Relaxed structures: amorphous Ta50Bi37Ti13 oxide

A learned potential made each cell by melting and quenching, and DFT then relaxed it at 0 K.

A cell of the glass, with its volume free (Bi12O68Ta16Ti5), relaxed in r2SCAN+rVV10:
101
Lattice="11.5211 0 0 0 11.5211 0 0 0 11.5211" pbc="T T T"
Ta 5.859 6.935 0.146
O 3.374 11.006 0.292
O 6.813 5.259 0.373
Bi 6.61 11.043 0.44
O 5.521 1.334 0.457
O 1.543 6.116 0.648
Ti 3.767 1.45 0.706
O 11.29 3.74 0.934
O 8.98 11.456 1.028
Ta 11.207 5.597 1.143
O 8.222 2.684 1.154
O 0.625 9.909 1.268
O 9.239 5.487 1.357
Bi 10.132 9.292 1.475
O 1.829 0.993 1.648
O 3.525 3.114 1.62
Ta 7.78 4.336 1.916
O 5.393 6.916 1.912
Ta 2.169 10.69 1.928
O 11.01 7.397 2.309
O 3.778 9.654 2.327
O 6.804 0.092 2.551
Bi 1.129 2.999 2.611
O 5.936 4.132 2.707
O 4.26 0.984 2.788
O 0.571 5.232 3.017
Bi 8.818 0.695 3.149
Ta 4.399 2.99 3.315
O 9.93 10.294 3.325
O 2.056 7.839 3.403
O 8.649 3.804 3.529
O 7.389 5.973 3.667
Ta 5.481 6.077 3.723
O 3.87 4.948 3.77
O 1.929 10.551 3.843
Ti 5.599 0.351 3.938
Ti 3.478 8.9 3.945
Ta 0.495 6.934 4.005
O 11.175 2.267 4.072
O 4.897 7.781 4.173
O 2.77 2.849 4.383
O 5.617 2.083 4.557
O 10.171 6.147 4.771
O 4.92 10.394 4.795
Ti 8.736 5.103 4.889
O 7.417 11.466 4.882
Bi 0.106 10.685 5.071
O 0.033 8.467 5.2
O 1.64 6.319 5.499
O 5.312 5.658 5.686
Bi 2.828 4.54 5.823
O 9.722 0.873 5.865
O 3.299 8.848 5.892
Ta 11.016 2.498 5.96
O 9.302 3.637 6.045
O 0.882 1.216 6.315
O 0.636 4.006 6.346
O 7.83 6.02 6.337
Ta 8.166 0.022 6.593
Bi 9.356 7.684 6.685
Ta 4.832 9.73 6.676
O 6.152 8.402 6.945
O 3.686 11.48 6.881
Bi 1.526 8.064 7.135
O 1.024 10.353 7.08
O 8.919 9.999 7.195
Ta 6.102 5.575 7.416
O 6.278 11.112 7.401
O 11.183 6.907 7.501
Ta 2.108 0.363 7.645
O 6.972 3.972 7.613
O 7.898 1.464 7.873
O 2.539 2.347 7.977
O 10.507 2.481 7.976
Ta 8.769 3.301 8.067
O 4.46 4.719 8.096
O 9.48 5.087 8.325
Bi 0.168 5.039 8.441
O 4.053 9.268 8.401
O 1.869 6.544 8.783
O 8.882 7.743 8.818
Ti 6.276 0.805 8.978
O 5.327 2.296 8.994
O 6.404 6.613 9.035
Bi 7.009 8.732 9.084
Ta 3.613 3.24 9.184
O 2.323 11.115 9.345
O 8.534 3.305 9.944
O 5.25 11.112 9.872
O 2.42 4.48 10.019
Ta 3.657 9.85 10.214
O 7.652 0.592 10.311
Bi 8.741 6.006 10.273
O 3.252 2.078 10.635
Ta 2.492 6.398 10.594
O 2.516 8.375 10.619
O 10.895 6.102 10.794
O 4.312 6.141 10.855
O 5.115 8.7 10.954
Bi 9.358 1.696 11.145
O 7.546 7.825 11.251

A cell of the glass, with its volume free (Bi12O66Ta16Ti4), relaxed in r2SCAN+rVV10:
98
Lattice="11.0737 0 0 0 11.0737 0 0 0 11.0737" pbc="T T T"
O 4.665 6.141 0.115
Ta 9.361 2.768 0.19
Bi 6.775 5.423 0.209
Ta 4.664 9.915 0.223
O 3.236 3.423 0.382
O 6.205 0.217 0.482
O 2.243 6.154 0.644
O 9.623 10.031 0.771
O 3.626 0.362 0.959
O 7.24 3.009 1.016
O 11.024 7.452 1.143
O 10.242 3.936 1.335
Ta 7.982 11.042 1.268
O 4.231 8.608 1.398
O 8.12 6.584 1.586
O 1.438 1.314 1.738
Ta 3.792 6.643 1.88
O 7.319 9.328 1.863
O 9.001 1.606 1.957
O 1.468 9.63 2.111
Ta 10.635 9.325 2.228
Bi 10.01 5.882 2.449
O 5.722 6.859 2.523
Ti 2.535 11.026 2.574
O 3.939 5.021 2.747
Ta 7.343 2.659 2.905
Ta 7.31 7.727 2.966
O 7.116 0.517 3.058
O 5.548 2.607 3.2
O 9.448 8.184 3.17
O 7.88 4.387 3.297
O 2.781 7.474 3.275
O 10.26 10.756 3.317
Bi 0.031 1.834 3.46
O 4.274 10.818 3.471
O 1.647 3.466 3.851
O 1.769 0.531 4.143
O 0.457 6.482 4.279
O 6.158 8.917 4.261
Ta 5.918 10.77 4.312
Bi 4.062 3.674 4.394
O 10.214 4.155 4.628
O 7.852 6.896 4.636
Ta 0.906 4.732 4.967
Ta 1.961 7.65 4.999
O 0.923 9.21 4.963
O 7.902 2.328 5.075
O 2.701 5.594 5.333
Bi 8.183 4.674 5.486
O 5.74 4.556 5.602
O 7.6 10.67 5.678
O 5.432 0.909 5.774
O 0.019 1.426 5.763
O 3.538 8.431 5.754
Ti 0.956 10.935 5.888
Bi 5.32 7.163 5.959
Bi 9.036 8.469 6.168
Ta 7.644 1.208 6.658
O 1.024 4.278 6.817
O 7.011 8.23 6.806
O 1.444 7.094 6.878
O 2.429 0.421 6.97
O 4.05 2.88 7.003
O 9.409 6.63 7.207
O 0.013 10.166 7.25
Ta 4.16 0.986 7.35
O 4.093 5.607 7.464
O 4.801 10.213 7.545
O 6.587 2.582 7.633
O 9.45 3.949 7.607
Ta 5.469 4.218 7.593
Ti 2.267 5.556 7.606
O 9.203 1.161 7.669
Bi 10.982 2.544 7.81
O 7.091 5.212 7.771
O 4.997 7.882 8.094
Bi 2.962 8.736 8.145
O 6.816 0.216 8.334
Ta 6.428 9.332 8.328
O 8.529 9.253 8.35
Ta 8.922 5.566 8.68
O 2.238 4.324 9.091
O 4.277 1.237 9.229
O 2.392 6.789 9.244
Bi 10.095 10.395 9.172
O 5.111 4.141 9.518
O 10.646 5.89 9.693
O 7.845 6.599 9.824
O 0.47 8.687 9.8
Bi 6.354 1.836 9.929
O 8.52 3.986 10.072
O 3.347 9.704 10.053
O 6.096 9.155 10.158
O 10.833 2.195 10.258
Ti 3.422 4.839 10.393
Ta 0.821 7.023 10.496
O 8.446 0.957 10.659
Bi 2.261 1.663 10.846
